Relaxed structures from a DFT study of the asymmetric 48° grain boundary (-1 1 0 2)/(-1 1 0 0) in hcp Ru

They can include metastable forms and reference structures, such as a clean host or a free molecule. Learned potentials proposed many of the starting structures, and made any amorphous part.

A form of the boundary (Ru252), relaxed in r2SCAN:
252
Lattice="8.1123 0 -0.0046 0 12.7263 0.0073 -1.3445 4.5106 33.4209" pbc="T T T"
Ru 1.35 1.292 0.244
Ru 4.054 1.292 0.244
Ru 6.758 1.292 0.244
Ru 1.351 7.672 0.268
Ru 4.055 7.672 0.268
Ru 6.759 7.672 0.268
Ru -0.001 3.297 1.287
Ru 2.703 3.297 1.287
Ru 5.407 3.297 1.287
Ru -0.001 9.698 1.327
Ru 2.703 9.698 1.327
Ru 5.407 9.698 1.327
Ru -0.002 5.922 1.822
Ru 2.702 5.922 1.822
Ru 5.406 5.922 1.822
Ru -0.001 12.274 1.86
Ru 2.703 12.274 1.86
Ru 5.407 12.274 1.86
Ru 1.351 1.551 2.869
Ru 4.055 1.551 2.869
Ru 6.759 1.551 2.869
Ru 1.351 7.952 2.877
Ru 4.055 7.952 2.877
Ru 6.759 7.952 2.877
Ru 1.349 4.169 3.383
Ru 4.053 4.169 3.383
Ru 6.757 4.169 3.383
Ru 1.351 10.583 3.447
Ru 4.055 10.583 3.447
Ru 6.759 10.583 3.447
Ru -0.003 6.228 4.444
Ru 2.701 6.228 4.444
Ru 5.405 6.228 4.444
Ru -0.002 12.587 4.587
Ru 2.702 12.587 4.587
Ru 5.406 12.587 4.587
Ru -0.004 2.407 4.904
Ru 2.7 2.407 4.904
Ru 5.404 2.407 4.904
Ru -0.002 8.827 4.941
Ru 2.702 8.827 4.941
Ru 5.407 8.827 4.941
Ru 1.349 4.418 5.953
Ru 4.054 4.418 5.953
Ru 6.758 4.418 5.953
Ru 1.35 10.765 6.096
Ru 4.054 10.765 6.096
Ru 6.759 10.766 6.096
Ru 1.349 7.116 6.541
Ru 4.053 7.116 6.541
Ru 6.757 7.116 6.541
Ru 1.347 13.273 6.787
Ru 4.051 13.274 6.787
Ru 6.755 13.274 6.786
Ru -0.003 2.649 7.444
Ru 2.701 2.649 7.444
Ru 5.405 2.649 7.444
Ru -0.001 9.129 7.58
Ru 2.703 9.129 7.58
Ru 5.407 9.129 7.58
Ru -0.003 5.33 7.932
Ru 2.701 5.33 7.932
Ru 5.405 5.33 7.932
Ru 1.347 11.723 8.956
Ru 4.051 11.723 8.956
Ru 6.755 11.723 8.956
Ru 1.347 7.424 9.254
Ru 4.051 7.424 9.254
Ru 6.755 7.424 9.254
Ru 1.349 3.435 9.456
Ru 4.053 3.435 9.456
Ru 6.757 3.435 9.456
Ru -0.004 13.892 9.881
Ru 2.7 13.892 9.881
Ru 5.404 13.892 9.881
Ru -0.004 9.635 10.048
Ru 2.7 9.635 10.048
Ru 5.404 9.635 10.048
Ru -0.005 5.453 10.367
Ru 2.699 5.453 10.367
Ru 5.403 5.453 10.367
Ru -0.005 11.792 11.394
Ru 2.699 11.792 11.394
Ru 5.403 11.792 11.394
Ru -0.004 3.29 11.721
Ru 2.7 3.29 11.721
Ru 5.404 3.29 11.722
Ru -0.006 7.581 11.676
Ru 2.698 7.581 11.676
Ru 5.402 7.581 11.676
Ru 1.346 9.706 12.338
Ru 4.051 9.706 12.338
Ru 6.755 9.706 12.338
Ru 1.347 13.881 12.273
Ru 4.051 13.881 12.273
Ru 6.756 13.881 12.273
Ru 1.347 5.44 12.557
Ru 4.051 5.44 12.557
Ru 6.756 5.44 12.557
Ru 1.348 11.811 13.867
Ru 4.052 11.811 13.867
Ru 6.756 11.811 13.867
Ru 1.347 3.309 14.043
Ru 4.051 3.309 14.043
Ru 6.755 3.309 14.043
Ru 1.346 7.579 14.019
Ru 4.051 7.579 14.019
Ru 6.755 7.579 14.019
Ru -0.005 9.698 14.721
Ru 2.699 9.698 14.721
Ru 5.403 9.698 14.721
Ru -0.005 13.912 14.697
Ru 2.699 13.912 14.697
Ru 5.403 13.912 14.697
Ru -0.006 5.446 14.856
Ru 2.698 5.446 14.856
Ru 5.402 5.446 14.856
Ru -0.006 11.811 16.232
Ru 2.698 11.811 16.232
Ru 5.402 11.811 16.232
Ru -0.005 3.321 16.364
Ru 2.699 3.321 16.364
Ru 5.403 3.321 16.364
Ru -0.006 7.569 16.361
Ru 2.698 7.569 16.361
Ru 5.402 7.569 16.361
Ru 1.347 9.687 17.057
Ru 4.051 9.687 17.057
Ru 6.755 9.687 17.057
Ru 1.346 13.935 17.053
Ru 4.05 13.935 17.053
Ru 6.754 13.935 17.053
Ru 1.347 5.445 17.185
Ru 4.051 5.445 17.185
Ru 6.755 5.445 17.185
Ru 1.347 11.81 18.562
Ru 4.051 11.81 18.562
Ru 6.755 11.81 18.562
Ru 1.346 3.344 18.72
Ru 4.05 3.344 18.72
Ru 6.754 3.344 18.72
Ru 1.346 7.558 18.697
Ru 4.05 7.558 18.697
Ru 6.754 7.558 18.697
Ru -0.006 9.677 19.398
Ru 2.698 9.677 19.398
Ru 5.402 9.677 19.398
Ru -0.006 13.947 19.375
Ru 2.698 13.947 19.374
Ru 5.402 13.947 19.374
Ru -0.007 5.445 19.55
Ru 2.697 5.445 19.55
Ru 5.401 5.445 19.55
Ru -0.007 11.816 20.861
Ru 2.698 11.816 20.861
Ru 5.402 11.816 20.861
Ru -0.007 3.375 21.144
Ru 2.698 3.375 21.144
Ru 5.402 3.375 21.144
Ru -0.006 7.55 21.08
Ru 2.698 7.55 21.08
Ru 5.403 7.55 21.08
Ru 1.347 9.675 21.742
Ru 4.051 9.675 21.742
Ru 6.755 9.675 21.742
Ru 1.345 13.966 21.696
Ru 4.049 13.966 21.696
Ru 6.753 13.966 21.696
Ru 1.346 5.464 22.023
Ru 4.05 5.464 22.023
Ru 6.754 5.464 22.023
Ru 1.346 11.803 23.051
Ru 4.05 11.803 23.051
Ru 6.754 11.803 23.051
Ru 1.345 7.621 23.369
Ru 4.049 7.622 23.369
Ru 6.753 7.622 23.369
Ru 1.345 3.364 23.537
Ru 4.049 3.364 23.537
Ru 6.753 3.364 23.537
Ru -0.008 13.821 23.961
Ru 2.696 13.821 23.961
Ru 5.4 13.821 23.961
Ru -0.006 9.832 24.164
Ru 2.698 9.832 24.164
Ru 5.402 9.832 24.164
Ru -0.007 5.533 24.461
Ru 2.698 5.533 24.461
Ru 5.402 5.533 24.461
Ru 1.344 11.926 25.485
Ru 4.048 11.926 25.485
Ru 6.752 11.926 25.485
Ru 1.342 8.127 25.837
Ru 4.046 8.127 25.837
Ru 6.75 8.127 25.837
Ru 1.343 14.607 25.973
Ru 4.048 14.607 25.973
Ru 6.752 14.607 25.973
Ru -0.006 3.982 26.631
Ru 2.698 3.983 26.631
Ru 5.402 3.983 26.631
Ru -0.008 10.14 26.876
Ru 2.696 10.14 26.876
Ru 5.4 10.14 26.876
Ru -0.01 6.491 27.322
Ru 2.694 6.491 27.322
Ru 5.399 6.491 27.322
Ru -0.009 12.838 27.465
Ru 2.695 12.838 27.465
Ru 5.4 12.838 27.465
Ru 1.342 8.429 28.476
Ru 4.047 8.429 28.476
Ru 6.751 8.429 28.476
Ru 1.345 14.849 28.514
Ru 4.049 14.849 28.514
Ru 6.753 14.849 28.514
Ru 1.343 4.669 28.831
Ru 4.047 4.669 28.831
Ru 6.751 4.669 28.831
Ru 1.344 11.028 28.973
Ru 4.048 11.028 28.973
Ru 6.752 11.028 28.973
Ru -0.01 6.673 29.971
Ru 2.694 6.673 29.971
Ru 5.398 6.673 29.971
Ru -0.008 13.087 30.034
Ru 2.696 13.087 30.034
Ru 5.4 13.087 30.034
Ru -0.01 9.304 30.54
Ru 2.694 9.304 30.54
Ru 5.398 9.304 30.54
Ru -0.01 15.706 30.549
Ru 2.694 15.706 30.549
Ru 5.398 15.706 30.549
Ru 1.342 4.982 31.557
Ru 4.046 4.982 31.557
Ru 6.75 4.982 31.557
Ru 1.343 11.334 31.595
Ru 4.047 11.334 31.595
Ru 6.751 11.334 31.596
Ru 1.342 7.558 32.09
Ru 4.046 7.558 32.09
Ru 6.75 7.558 32.09
Ru 1.342 13.959 32.131
Ru 4.046 13.959 32.131
Ru 6.75 13.959 32.131
Ru -0.01 9.584 33.15
Ru 2.694 9.585 33.15
Ru 5.398 9.584 33.15
Ru -0.009 15.964 33.174
Ru 2.695 15.964 33.174
Ru 5.399 15.964 33.174
